Relaxed structures: amorphous As23Sb23Se54

A learned potential made each cell by melting and quenching, and DFT then relaxed it at 0 K.

A cell of the glass, with its volume free (As23Sb23Se54), relaxed in r2SCAN+rVV10:
100
Lattice="14.4185 0 0 0 14.4185 0 0 0 14.4185" pbc="T T T"
As 9.562 4.323 0.11
Se 1.375 8.797 0.062
Se 1.591 1.46 0.2
As 4.499 3.445 0.212
Sb 10.86 11.106 0.286
Se 12.965 12.705 0.318
As 9.879 0.397 0.502
Se 6.354 4.956 0.598
Se 3.076 11.679 0.56
Se 5.34 1.311 0.912
Se 8.54 7.59 1.114
Sb 11.163 7.656 1.258
As 1.855 4.886 1.778
As 0.454 2.744 1.893
As 5.81 12.976 2.109
Se 10.55 3.803 2.229
As 4.551 10.796 2.231
Se 14.25 6.082 2.317
Se 11.533 9.931 2.502
As 9.88 1.542 2.726
Sb 0.819 8.532 2.665
As 1.023 12.385 2.847
As 2.617 14.358 2.825
As 6.085 5.271 2.944
Se 3.277 7.813 2.925
As 12.297 1.128 3.112
As 8.374 6.316 3.157
Se 7.919 12.598 3.24
Se 6.837 3.069 3.637
Se 1.467 1.808 3.891
As 11.973 13.232 3.864
As 2.917 11.325 4.12
Se 7.33 7.914 4.6
Se 3.723 13.515 4.832
As 14.237 13.064 4.908
Se 11.137 7.405 5.129
Sb 6.969 11.338 5.309
Se 13.841 4.349 5.408
Se 13.414 10.888 5.495
Sb 3.483 7.916 5.555
Sb 12.298 1.812 5.727
Se 10.286 3.458 5.736
Se 9.465 10.59 5.764
Se 10.736 13.955 5.842
Se 3.525 5.348 5.915
Se 0.932 8.001 5.94
Se 4.293 2.056 6.234
Sb 6.753 2.917 6.227
As 9.183 8.211 6.219
Sb 5.958 5.68 6.824
Sb 11.611 5.403 6.925
Se 7.17 13.327 6.978
Sb 0.818 10.306 7.228
As 0.465 3.539 7.425
Se 6.668 9.366 7.953
Se 8.948 5.393 8.113
Se 13.923 13.694 8.214
Sb 11.58 12.568 8.291
Se 2.584 14.345 8.379
Se 0.778 5.708 8.488
Sb 3.927 2.137 8.807
Se 12.916 3.144 8.833
Se 13.333 9.516 8.791
Se 10.083 0.231 8.937
Se 3.406 8.046 8.899
Sb 8.681 10.953 8.883
Sb 5.534 13.137 9.103
Se 5.757 4.948 9.39
Se 6.283 1.164 9.575
As 4.947 9.709 9.661
Sb 7.927 7.107 9.851
Se 11.962 6.543 10.169
Se 9.737 8.937 10.152
As 13.807 4.976 10.31
Sb 3.539 5.916 10.442
Sb 0.936 13.954 10.41
Se 1.96 11.245 10.654
Se 7.256 12.067 10.839
Se 1.577 2.354 10.875
Se 11.34 11.791 10.988
Sb 10.525 4.567 11.081
Sb 14.252 9.952 11.206
Se 0.891 7.48 11.41
Sb 10.073 13.974 11.411
As 6.257 8.63 11.492
Se 12.302 0.906 11.963
Se 8.504 5.862 12.03
Se 3.935 13.805 12.012
Se 5.048 3.154 12.312
Se 4.729 7.168 12.429
Sb 6.054 0.75 12.864
Sb 0.22 2.91 12.904
Sb 4.716 11.514 12.951
Se 11.543 8.913 13.432
Se 11.69 4.782 13.457
Se 8.921 2.144 13.63
Se 1.802 5.154 13.747
As 0.079 6.998 13.663
As 12.318 0.589 14.349
Se 6.784 12.379 14.364

A cell of the glass, with its volume free (As23Sb23Se54), relaxed in r2SCAN+rVV10:
100
Lattice="14.3142 0 0 0 14.3142 0 0 0 14.3142" pbc="T T T"
Se 13.276 4.397 0.062
Se 11.823 10.785 0.422
Sb 8.309 11.148 0.4
Se 6.119 9.77 0.572
As 14.196 11.454 0.636
As 12.939 2.323 1.246
Se 9.967 0.178 1.294
As 1.074 1.683 1.324
Se 2.185 3.913 1.611
Se 0.47 7.791 1.56
Sb 5.968 4.449 1.925
Se 13.88 13.424 1.881
Se 2.941 11.085 2.012
Se 4.326 0.519 2.089
Se 7.942 6.196 2.129
Sb 6.453 13.412 2.319
As 5.227 10.833 2.538
Se 4.01 7.451 2.581
Se 8.781 11.028 3.008
Sb 10.839 12.734 3.012
As 10.984 4.294 3.092
Se 7.54 2.82 3.227
Sb 10.591 8.348 3.165
Sb 1.992 8.91 3.316
Se 12.801 9.772 3.713
Se 1.14 1.511 3.774
Se 12.155 6.298 3.771
As 1.316 3.988 3.851
As 8.693 4.815 3.999
As 5.562 8.612 3.966
As 4.079 0.502 4.524
As 12.004 1.043 4.585
Se 3.483 4.332 4.823
Se 6.368 13.853 4.871
Se 9.85 14.269 4.939
As 3.513 12.413 5.006
Se 11.715 3.33 5.202
Se 1.107 12.484 5.215
Se 9.452 8.554 5.474
Se 4.162 8.976 5.816
As 12.559 10.099 6.047
Se 0.988 6.628 6.239
Se 6.353 6.024 6.358
Se 12.959 0.222 6.677
Sb 6.158 10.913 6.742
Sb 11.539 7.714 6.805
Sb 0.814 10.461 6.83
Se 8.508 2.718 6.875
Sb 3.399 5.724 7.054
Se 4.816 2.432 7.19
Se 4.165 12.544 7.346
As 8.224 5.187 7.384
Sb 0.49 2.21 7.571
Sb 6.844 0.978 7.801
Se 8.334 12.137 8.021
Sb 10.738 0.704 8.257
As 0.512 7.707 8.324
Se 11.217 3.212 8.606
Sb 11.471 11.512 8.628
As 1.94 0.337 8.906
Se 5.83 9.535 8.904
Se 14.138 11.633 8.933
Se 2.183 4 9.022
Se 13.605 5.715 8.995
Se 10.981 8.989 9.044
As 3.657 2.096 9.265
Se 2.611 7.785 9.481
As 13.264 2.613 9.753
As 7.803 4.917 9.891
Se 5.407 5.125 9.965
Sb 7.956 10.58 10.034
Se 12.513 0.363 10.202
Se 6.997 2.038 10.358
Se 3.282 11.723 10.61
Se 8.233 7.138 10.77
As 9.068 0.876 10.85
Sb 1.55 9.739 11.102
Se 1.47 0.93 11.242
Se 10.852 11.907 11.244
Sb 5.67 7.357 11.261
As 13.521 5.454 11.433
Se 11.167 5.943 11.514
Se 6.572 12.304 11.562
Sb 5.03 0.895 11.974
Sb 10.8 2.41 12.262
Se 14.011 7.593 12.474
As 11.374 9.883 12.539
Sb 2.375 13.127 12.546
Se 14.272 12.093 12.6
As 8.375 13.537 12.592
Se 4.081 3.009 13.058
Se 3.068 9.159 13.136
Se 9.266 9.067 13.43
As 6.252 4.077 13.516
Se 5.501 6.355 13.695
Se 6.891 0.706 13.808
Sb 1.861 6.962 13.831
Sb 11.983 0.312 13.947
Se 9.392 3.578 14.124
Sb 10.941 5.623 14.153

A cell of the glass, with its volume free (As23Sb23Se54), relaxed in r2SCAN+rVV10:
100
Lattice="14.3746 0 0 0 14.3746 0 0 0 14.3746" pbc="T T T"
Sb 8.504 7.904 0.222
Se 1.357 7.883 0.532
Se 13.894 13.717 0.458
Se 6.479 2.846 0.816
Sb 9.993 11.651 0.803
As 0.831 10.174 1.108
Se 5.419 13.155 1.092
Sb 9.543 2.833 1.372
Se 1.142 2.729 1.491
Se 8.891 0.286 1.555
Se 13.171 6.578 2.145
Se 11.825 1.577 2.19
Se 13.188 10 2.61
Se 8.209 10.813 2.585
As 2.779 10.461 2.673
Se 9.282 7.698 2.83
Se 5.338 8.24 2.788
Sb 10.816 5.638 2.897
Sb 13.567 3.223 3.191
Sb 6.676 5.936 3.324
Sb 6.881 12.988 3.258
Sb 6.028 2.379 3.364
Se 1.997 14.018 3.442
Se 4.451 4.499 3.539
As 13.537 12.138 3.641
Sb 2.884 7.933 3.686
Se 8.298 3.34 4.046
As 1.585 11.828 4.355
Se 5.142 11.917 4.898
As 3.363 0.691 5.16
As 10.369 12.746 5.206
As 14.21 1.589 5.252
Se 1.996 2.705 5.304
Se 0.352 8.625 5.277
Se 11.366 5.985 5.396
Sb 12.035 8.543 5.365
Sb 6.041 9.41 5.428
Se 12.517 11.767 5.803
Se 6.969 6.474 5.908
Se 10.688 0.581 6.144
Se 3.659 8.586 6.126
Se 9.311 9.512 6.299
Se 5.439 2.992 6.556
Se 13.141 3.155 6.75
Sb 4.607 5.517 6.72
As 2.617 11.746 6.803
As 9.095 11.765 7.087
As 2.029 14.171 7.052
As 7.477 0.405 7.815
Sb 0.595 8.651 7.837
Se 12.37 8.564 8.01
Se 6.205 10.016 8.134
Se 0.681 11.276 8.074
Se 8.53 4.1 8.159
As 9.842 1.025 8.342
Se 1.551 5.252 8.327
Sb 8.201 8.439 8.53
As 6.659 2.658 8.568
Se 3.463 0.663 8.819
Sb 0.261 2.433 8.755
As 10.906 11.446 8.82
Se 13.541 14.346 8.863
Se 5.311 5.832 9.237
As 12.783 5.541 9.302
As 4.677 13.12 9.594
Sb 3.73 3.886 10.002
Se 10.105 13.493 10.013
Se 6.919 13.901 10.001
Se 10.565 6.164 10.113
As 1.79 6.733 10.198
Se 3.765 9.776 10.169
Se 9.602 9.968 10.186
As 9.709 3.958 10.305
Se 12.983 3.417 10.49
As 13.773 7.056 11.013
Sb 12.454 14.23 11.146
Se 7.088 8.048 11.469
Sb 1.26 12.295 11.487
Sb 6.001 10.474 11.577
Se 13.034 11.752 11.624
Se 1.982 9.802 11.729
Se 5.346 2.774 11.87
Se 2.39 5.064 11.892
Se 4.308 13.06 12.033
Se 1.256 1.504 12.107
As 8.339 4.339 12.484
As 4.874 7.577 12.542
Se 13.623 5.612 12.925
Se 9.582 2.345 13
Se 8.515 12.21 13.14
Sb 3.143 0.554 13.612
Se 9.873 5.858 13.699
Se 5.078 9.619 13.833
Sb 7.228 0.018 13.935
Sb 13.858 1.847 14.043
Sb 4.347 3.878 13.97
Se 10.544 9.37 14.021
Se 5.68 6.096 14.237
As 1.603 12.785 14.161
As 13.373 7.553 14.32

A cell of the glass, with its volume free (As23Sb23Se54), relaxed in r2SCAN+rVV10:
100
Lattice="14.4176 0 0 0 14.4176 0 0 0 14.4176" pbc="T T T"
Sb 11.629 13.976 0.017
Sb 0.623 1.107 0.341
Se 9.253 0.67 0.36
Sb 12.24 10.26 0.378
Sb 8.046 3.782 0.621
Sb 3.398 12.672 0.799
Se 7.599 6.395 0.932
Se 1.006 3.562 1
Se 11.825 4.982 1.094
Se 10.45 8.593 1.138
Se 5.506 3.099 1.209
Se 14.297 7.486 1.295
Se 10.802 12.062 1.536
Sb 1.582 9.413 1.664
Se 12.891 0.931 1.795
Se 5.716 9.025 1.82
As 5.025 11.216 2.454
Se 0.221 11.492 2.487
Sb 12.046 7.108 2.569
As 2.623 3.114 2.733
Se 3.268 14.192 2.991
Se 6.939 0.39 3.135
Se 8.553 3.827 3.209
Se 2.912 5.441 3.212
As 7.195 5.799 3.237
Sb 7.464 12.325 3.44
Se 2.534 8.696 3.978
Se 8.674 7.362 4.335
Sb 1.763 12.563 4.305
As 3.719 10.672 4.549
Se 1.202 2.625 4.671
Se 13.345 0.043 5.238
Se 13.913 5.894 5.169
Se 4.865 3.12 5.251
Sb 13.932 8.469 5.39
Sb 5.979 0.669 5.57
Se 11.763 3.036 5.595
Sb 1.95 4.913 5.581
As 5.215 6.734 5.576
As 12.55 12.221 5.624
Se 6.719 12.101 5.845
Se 10.206 12.755 5.797
As 7.127 8.248 5.96
Se 8.391 1.524 6.069
As 6.451 4.601 6.245
Se 11.417 8.696 6.289
As 12.454 1.305 7.105
As 10.71 4.596 7.118
Sb 9.266 10.805 7.23
Se 2.343 14.071 7.222
Se 4.164 7.581 7.531
As 0.905 10.927 7.522
Se 0.588 8.559 7.734
Sb 4.006 12.124 7.839
Se 0.121 2.217 7.971
As 13.032 11.955 8.033
Se 8.034 7.317 8.057
As 12.597 5.818 8.296
As 11.641 9.943 8.366
Se 5.719 4.276 8.5
Sb 8.315 1.545 8.618
As 3.344 1.056 8.947
Se 10.461 3.102 8.992
As 10.134 14.007 8.974
Se 5.386 14.116 8.979
Se 8.42 12.356 9.265
Sb 5.832 6.735 9.361
Se 1.744 4.644 9.451
Se 2.156 11.155 9.535
Sb 13.668 3.87 9.924
Se 6.096 9.909 9.886
Se 11.18 6.871 9.962
Sb 9.196 5.32 10.642
As 2.322 6.612 10.688
Sb 8.549 9.475 10.871
Sb 0.079 14.335 10.929
Se 2.652 0.104 11.097
As 14.39 7.357 11.061
Se 10.604 0.329 11.242
As 13.64 10.817 11.37
Sb 5.8 11.774 11.722
As 5.092 2.397 11.786
Se 7.48 2.546 12.028
Se 5.106 4.791 12.107
Se 8.358 7.283 12.254
Se 11.432 10.586 12.309
Sb 8.321 0.061 12.439
Se 0.603 9.189 12.485
Se 13.842 1.834 12.55
Se 10.535 4.1 12.555
Se 13.929 5.561 12.601
As 2.803 5.275 12.741
Se 0.144 12.516 12.836
Se 3.884 10.57 13.068
Se 7.81 10.795 13.073
As 11.623 6.077 13.375
Sb 5.337 8.468 13.695
As 4.314 1.772 14.111
Se 5.423 14.002 14.181
Se 3.259 6.971 14.378

A cell of the glass, with its volume free (As23Sb23Se54), relaxed in r2SCAN+rVV10:
100
Lattice="14.294 0 0 0 14.294 0 0 0 14.294" pbc="T T T"
Se 4.805 10.647 0.049
Se 13.633 11.102 0.35
Se 0.664 2.351 0.373
Se 2.54 13.466 0.385
Sb 14.264 13.82 0.391
Sb 1.99 5.467 0.748
Sb 8.875 0.616 0.774
Se 5.922 13.859 1.219
As 2.834 11.215 1.297
Se 10.445 4.399 1.647
Sb 6.02 8.871 1.571
As 9.378 6.591 1.67
Se 3.746 3.869 1.781
Se 2.88 7.529 2.09
As 1.988 2.253 2.316
Se 7.978 10.393 2.406
Se 11.035 12.401 2.433
Sb 12.059 0.421 3.005
Se 11.468 8.85 3.026
Sb 13.126 6.836 3.145
As 0.975 8.547 3.113
As 5.306 0.779 3.225
Se 7.598 6.248 3.234
Sb 13.058 10.925 3.329
Se 0.522 3.71 3.701
Se 8.231 2.533 3.775
Se 4.065 13.151 3.889
Se 0.04 13.891 3.967
As 7.591 0.232 4.093
Se 4.886 9.618 4.148
As 6.63 11.249 4.221
Sb 9.043 7.52 5.139
Se 10.562 5.396 5.246
Se 3.052 6.357 5.441
Se 10.916 14.267 5.364
As 1.384 8.114 5.558
Se 4.911 3.54 5.659
Se 13.652 6.835 5.774
Sb 1.381 2.778 5.923
Se 12.35 10.934 5.929
Se 1.681 11.759 5.898
Sb 7.408 3.005 6.305
Se 7.843 10.418 6.26
Sb 13.659 13.065 6.417
Sb 3.325 13.841 6.351
Se 7.112 0.423 6.451
Sb 10.625 2.264 6.466
Se 7.062 6.655 6.819
Sb 5.749 9.137 7.084
Se 13.245 2.98 7.169
As 2.03 5.087 7.223
Se 4.999 12.272 7.587
Sb 11.56 5.857 7.741
As 2.347 10.23 7.805
As 4.307 4.311 7.883
Se 10.413 8.237 7.919
Sb 9.607 12.954 8.034
As 4.419 1.894 8.692
Se 0.153 9.935 8.71
Se 10.35 1.091 8.773
Se 9.567 4.601 8.984
Se 1.913 13.736 9.019
Sb 8.433 6.963 9.111
As 13.543 1.625 9.29
Se 6.628 2.606 9.333
As 3.372 11.926 9.381
Se 3.277 8.068 9.502
Se 6.864 9.617 9.466
Se 11.519 11.871 9.515
Se 1.354 2.894 9.623
Se 13.869 6.347 9.849
Se 7.688 12.823 9.776
Se 12.263 3.019 10.706
As 3.18 1.509 10.86
Sb 1.116 8.819 10.899
Sb 7.788 0.781 11.047
Se 5.996 6.056 10.951
As 3.648 5.379 11.094
As 10.142 10.725 11.132
Sb 5.26 8.57 11.279
Sb 0.039 4.52 11.433
Se 11.978 9.18 11.495
Sb 11.426 14.118 11.916
Se 5.431 14.275 11.95
Se 2.11 10.996 12.016
Se 13.997 13.938 12.087
Se 3.822 3.365 12.372
As 10.057 6.389 12.473
Se 3.122 6.782 13.044
As 10.608 11.965 13.267
Se 8.395 12.993 13.343
Se 7.667 8.625 13.542
As 11.137 8.343 13.607
Sb 11.795 4.777 13.776
Se 7.455 2.515 13.897
As 8.042 6.262 13.897
As 5.322 1.385 13.991
Se 11.117 1.455 13.983
As 1.351 9.958 14.047
Se 13.145 7.045 14.176

A cell of the glass, with its volume free (As23Sb23Se54), relaxed in r2SCAN+rVV10:
100
Lattice="14.346 0 0 0 14.346 0 0 0 14.346" pbc="T T T"
Se 2.972 13.357 0.159
Se 4.665 7.919 0.315
Sb 2.035 9.606 0.258
Se 9.276 11.393 0.361
Se 3.832 4.142 0.525
Sb 1.444 2.33 0.555
Se 9.719 0.64 0.717
Sb 7.236 8.286 0.675
Se 1.359 7.148 1.073
Sb 4.448 11.675 1.53
Se 6.409 13.444 1.908
Se 7.022 6.103 2.13
As 0.05 3.785 2.343
Se 10.13 7.752 2.334
Sb 4.338 6.148 2.355
As 8.278 11.857 2.425
As 12.346 8.898 2.488
Se 0.285 13.198 2.501
Se 9.146 3.49 2.796
Se 6.83 9.887 2.772
As 12.746 1.994 2.916
Se 1.258 9.812 3.26
As 3.421 2.438 3.714
Se 11.828 10.886 3.742
Se 3.679 12.623 3.882
As 0.105 0.648 4.07
Sb 7.48 1.958 4.122
Se 1.692 4.093 4.124
Se 5.342 3.844 4.187
As 12.977 7.198 4.181
As 9.125 8.608 4.334
As 1.388 11.968 4.272
Se 9.971 0.102 4.427
As 9.609 4.793 4.776
Se 4.32 7.978 4.831
Se 12.382 3.142 4.978
Sb 7.55 6.509 5.029
Sb 0.725 8.296 5.441
As 11.18 7.987 5.639
Sb 5.187 10.438 5.725
Se 3.459 1.169 5.772
Se 13.082 13.879 5.812
As 8.868 12.755 5.899
Se 6.565 13.589 5.926
As 11.668 10.333 6.071
Se 8.514 3.172 6.253
Sb 3.321 6.072 6.344
Sb 11 1.449 6.443
Se 13.867 10.051 6.949
Se 14.071 5.604 7.08
Se 3.065 11.014 7.086
As 2.797 2.844 7.345
As 0.705 13.968 7.34
Se 5.447 5.202 7.526
As 11.86 4.872 7.633
Se 8.559 6.645 7.661
As 10.853 7.138 7.913
Se 6.459 9.816 7.984
Se 9.55 13.58 7.993
Se 0.632 1.88 8.118
Se 6.46 2.038 8.573
Sb 6.52 13.783 8.608
Se 3.824 13.979 8.733
Se 3.222 7.799 8.878
As 13.647 12.668 9.002
As 4.144 1.95 9.335
Sb 4.269 10.313 9.294
Sb 5.575 6.87 9.555
Sb 14.195 6.473 9.716
Se 12.159 4.853 10.047
Sb 9.549 10.783 10.078
Se 1.244 11.8 10.088
Se 1.771 4.729 10.208
Se 13.005 0.053 10.59
As 0.364 3.016 11.199
Se 9.02 13.118 11.179
As 9.765 7.411 11.255
Sb 7.616 4.227 11.403
Se 5.142 5.019 11.421
Sb 0.193 9.601 11.375
Se 8.131 9.178 11.548
Se 11.612 10.571 11.727
Se 2.134 1.486 11.795
Se 10.615 1.949 11.869
Se 5.588 0.353 11.989
Se 2.672 9.002 12.124
Sb 3.988 12.726 12.118
Se 13.318 7.135 12.512
Sb 0.499 13.825 12.462
As 11.348 8.43 12.898
Se 8.838 6.001 12.955
Se 5.871 11.135 13.035
Sb 11.024 13.965 12.969
Se 0.279 4.189 13.443
Sb 2.507 5.879 13.413
Se 7.375 2.814 13.549
Sb 7.388 13.275 13.466
Se 14.115 10.668 13.74
As 9.774 2.797 13.985
Se 13.518 0.864 14.26
